Relaxed structures: amorphous Ti85Nb9Pb6 oxide

A learned potential made each cell by melting and quenching, and DFT then relaxed it at 0 K.

A cell of the glass, with its volume free (Nb4O68Pb2Ti28), relaxed in r2SCAN+rVV10:
102
Lattice="10.69 0 0 0 10.69 0 0 0 10.69" pbc="T T T"
O 2.177 2.153 0.049
O 1.8 10.292 0.232
O 9.957 6.364 0.272
O 1.413 7.627 0.369
Ti 6.194 0.068 0.665
O 1.867 4.857 0.723
Nb 3.125 8.975 0.714
Nb 9.041 2.473 0.84
O 4.774 5.964 0.781
O 8.084 0.545 0.857
Ti 9.569 10.108 0.923
Ti 8.17 6.53 1.022
O 4.418 10.287 1.081
O 7.373 3.293 1.221
O 10.497 1.052 1.326
O 10.293 3.708 1.315
O 8.861 8.329 1.307
Ti 1.671 1.197 1.579
Ti 0.109 7.516 1.659
O 4.291 2.194 2.146
O 6.645 7.382 2.174
O 3.614 7.881 2.196
Ti 1.197 4.326 2.351
O 8.504 5.432 2.421
Ti 4.942 6.595 2.414
O 0.221 9.258 2.363
O 2.582 0.039 2.717
O 6.137 0.152 2.717
O 1.586 2.584 2.702
O 0.483 6.162 2.793
Ti 7.384 3.887 2.976
O 5.729 4.787 2.957
Ti 4.258 0.686 3.099
O 8.728 2.283 3.098
Ti 7.768 8.461 3.34
O 2.994 4.706 3.412
O 8.584 10.141 3.478
Ti 4.455 3.438 3.577
O 9.22 7.538 3.709
Ti 7.461 1.031 3.937
O 6.339 2.594 3.926
O 0.047 4.114 4.046
Ti 9.643 5.634 4.165
Ti 10.461 9.739 4.243
O 4.562 6.629 4.4
O 0.01 0.805 4.474
O 3.927 1.816 4.542
O 8.315 4.429 4.63
Ti 9.965 2.481 4.803
O 6.681 8.225 4.78
O 1.346 9.191 5.136
Ti 2.984 5.469 5.249
O 6.523 0.148 5.369
O 1.589 6.64 5.41
O 8.411 1.627 5.469
O 4.55 4.001 5.457
O 3.966 10.034 5.695
O 9.711 8.971 5.802
O 9.808 6.349 5.928
Nb 5.622 7.115 5.904
O 2.131 4.075 6.052
O 2.026 1.363 6.161
Ti 3.285 2.727 6.362
Pb 6.878 3.532 6.41
Ti 0.6 7.8 6.424
O 7.032 6.049 6.502
Nb 2.313 10.272 6.535
O 10.215 2.941 6.563
Ti 5.469 10.597 6.713
O 4.025 6.191 6.757
O 5.019 1.676 7.226
O 5.219 8.474 7.221
O 2.322 8.175 7.339
Pb 8.993 10.617 7.361
Ti 8.78 6.333 7.477
O 0.562 9.839 7.612
O 8.883 4.725 8.102
O 6.674 10.174 8.093
O 10.68 6.969 8.223
O 3.184 3.039 8.255
Ti 3.552 7.241 8.287
O 2.823 10.684 8.342
Ti 10.177 3.215 8.366
O 8.039 7.801 8.443
O 0.453 1.637 8.711
O 6.089 3.841 8.692
O 5.433 6.706 8.927
Ti 6.453 8.483 8.872
Ti 4.93 2.514 9.018
Ti 1.113 0.052 9.159
O 0.692 4.365 9.176
O 2.572 6.032 9.16
O 8.97 2.554 9.662
Ti 0.742 6.217 9.728
O 3.808 8.462 9.802
Ti 2.455 3.742 10
Ti 5.609 5.242 9.985
O 10.077 9.968 9.959
O 5.703 1.271 10.113
O 4.288 3.789 10.343
O 7.32 5.657 10.457
O 6.541 9.15 10.57

A cell of the glass, with its volume free (Nb4O68Pb2Ti28), relaxed in r2SCAN+rVV10:
102
Lattice="10.7008 0 0 0 10.7008 0 0 0 10.7008" pbc="T T T"
O 5.953 10.374 0.042
Ti 1.279 0.688 0.089
O 0.009 5.887 0.101
Ti 1.069 7.898 0.094
Pb 4.063 3.534 0.23
O 4.632 5.688 0.298
O 1.275 2.386 0.475
Ti 9.247 9.332 0.574
O 2.023 9.376 0.692
O 3.39 0.805 0.778
Ti 7.291 0.999 0.876
O 4.441 7.949 0.956
O 10.588 0.087 1.22
O 10.258 7.992 1.376
O 6.94 6.278 1.518
O 1.862 7.071 1.618
O 5.846 1.582 1.914
O 8.58 2.02 1.878
O 8.205 10.268 1.887
O 0.982 4.452 2.006
Ti 5.073 6.5 1.98
Ti 0.28 6.209 2.283
Ti 2.93 8.601 2.27
O 3.069 2.596 2.453
O 4.779 4.676 2.598
O 4.265 9.967 2.611
Ti 9.557 0.785 2.65
Nb 4.248 1.099 2.762
O 9.328 5.406 2.909
Ti 7.755 6.398 3.163
O 8.526 8.06 3.179
O 0.45 1.593 3.306
O 3.722 7.154 3.277
Nb 1.47 3.094 3.358
O 2.043 9.246 3.743
O 6.027 6.882 3.79
O 0.77 6.586 4.001
Ti 5.468 4.107 4.118
O 7.235 4.521 4.058
O 5.016 2.327 4.308
O 9.259 10.591 4.439
O 3.18 0.76 4.485
O 0.18 4.029 4.534
Ti 9.084 4.429 4.79
Ti 8.962 8.732 4.76
O 8.777 2.54 4.889
O 2.404 3.147 5.038
Ti 4.583 7.181 4.977
O 4.794 9.076 5.14
O 8.5 6.449 5.165
Ti 2.936 9.763 5.273
O 4.599 5.193 5.389
Ti 1.186 6.982 5.743
O 7.44 8.74 5.729
O 7.002 0.669 5.772
O 2.828 7.74 5.76
O 10.432 8.272 5.802
Ti 3.803 2.013 5.945
Nb 8.866 1.097 6.055
Ti 5.99 10.025 6.339
O 1.822 5.332 6.445
Ti 0.663 3.776 6.504
O 9.688 4.532 6.514
O 4.406 0.356 6.609
O 10.662 1.944 6.643
Ti 7.519 6.881 6.643
O 5.633 7.044 6.618
O 1.703 10.162 6.593
O 5.173 3.122 6.824
Ti 5.286 5.115 7.245
O 7.137 5.177 7.168
O 9.609 10.312 7.202
O 2.444 2.165 7.303
Ti 1.248 0.866 7.656
O 8.079 2.068 7.731
O 0.744 7.154 7.701
Ti 10.14 8.574 7.805
O 8.647 7.572 7.967
O 6.656 9.825 8.03
O 3.847 5.824 8.241
Ti 6.254 2.585 8.425
O 0.706 4.253 8.374
Ti 1.917 5.712 8.398
O 4.862 1.515 9.042
O 5.816 4.182 9.001
O 2.358 0.197 9.175
O 0.127 1.093 9.24
O 6.065 7.132 9.284
O 4.435 8.982 9.264
Ti 9.043 1.816 9.35
O 2.341 7.213 9.628
O 10.54 8.911 9.65
Ti 6.482 8.95 9.578
Nb 4.136 0.051 9.923
Ti 4.255 7.058 9.861
O 2.294 4.645 10.04
O 7.196 2.219 10.114
O 9.615 3.348 10.104
Pb 7.956 5.848 10.113
O 8.57 0.208 10.209
Ti 0.585 4.145 10.545
O 7.942 8.302 10.547

A cell of the glass, with its volume free (Nb4O68Pb2Ti28), relaxed in r2SCAN+rVV10:
102
Lattice="10.5966 0 0 0 10.5966 0 0 0 10.5966" pbc="T T T"
O 7.633 1.94 0.227
Ti 6.429 0.461 0.281
O 6.929 7.402 0.366
O 9.902 8.607 0.497
Ti 3.492 0.248 0.741
O 1.738 4.407 0.712
O 4.301 5.767 0.804
Pb 1.317 7.641 0.791
Ti 6.243 5.743 1.009
O 7.801 9.785 1.011
O 9.423 3.503 1.076
Nb 3.873 4.01 1.13
O 5.174 9.753 1.258
O 2.87 1.95 1.376
O 5.719 3.72 1.394
Ti 7.573 3.151 1.801
O 9.926 0.68 1.877
Ti 0.309 4.435 1.878
O 10.156 6.05 1.881
Ti 6.551 8.465 1.935
O 6.129 1.288 2.09
O 7.635 5.082 2.142
Ti 9.564 9.491 2.147
O 5.744 6.953 2.506
O 0.69 9.013 2.57
O 8.307 8.007 2.72
O 3.251 10.461 2.709
O 0.545 2.838 2.993
O 3.422 3.887 2.999
Ti 5.221 0.325 3.287
Nb 2.363 1.816 3.275
O 8.237 2.414 3.259
Ti 8.891 6.325 3.371
Ti 9.764 1.393 3.517
O 1.157 5.129 3.627
O 6.236 9.326 3.633
O 2.459 7.563 3.736
O 1.113 0.577 3.944
O 4.165 1.752 3.921
Ti 2.02 9.391 4.008
O 8.937 10.357 3.961
O 9.186 4.622 4.361
O 10.234 7.106 4.362
O 5.995 4.085 4.483
Ti 4.255 3.574 4.743
Pb 4.986 7.176 4.732
Ti 1.273 6.62 4.812
O 6.24 0.786 4.858
O 2.171 2.894 4.948
Ti 0.565 3.815 4.899
O 7.612 6.496 4.904
Ti 7.475 9.844 5.101
O 3.519 9.601 5.2
O 10.09 2.293 5.367
Ti 7.578 4.505 5.407
O 3.711 5.085 5.623
O 1.06 9.082 5.572
O 8.787 8.714 5.968
O 0.998 5.111 6.141
O 6.295 8.739 6.108
O 7.647 2.856 6.199
O 4.452 2.414 6.255
O 2.516 7.244 6.44
Ti 6.144 1.717 6.524
O 7.857 0.372 6.63
Ti 8.15 7.009 6.705
O 6.53 5.448 6.833
Ti 9.168 1.61 6.87
Ti 2.85 9.278 6.907
Ti 10.357 9.064 7.005
O 8.875 5.217 7.091
O 10.161 7.226 7.248
O 0.008 0.465 7.332
Nb 2.851 5.599 7.291
O 2.84 0.449 7.642
O 5.421 0.453 7.616
O 2.713 3.593 7.717
Ti 5.927 9.231 7.853
O 4.249 8.656 7.962
O 5.66 2.923 8.237
O 7.283 7.713 8.206
O 1.362 9.07 8.168
Ti 3.869 2.038 8.294
O 8.663 2.323 8.419
Ti 5.88 4.744 8.399
Ti 10.132 5.641 8.381
O 4.339 5.795 8.358
O 9.324 9.3 8.617
O 1.519 5.659 8.751
Ti 1.236 0.259 8.894
O 10.542 3.789 9.249
O 2.095 1.899 9.349
Ti 1.804 3.762 9.411
O 6.806 9.825 9.463
O 9.319 6.612 9.589
O 3.786 3.503 9.888
O 6.742 5.049 9.916
Nb 8.354 8.467 9.903
O 10.453 0.966 9.959
O 4.711 0.975 10.11
Ti 9.395 2.359 10.066
O 2.196 10.009 10.496
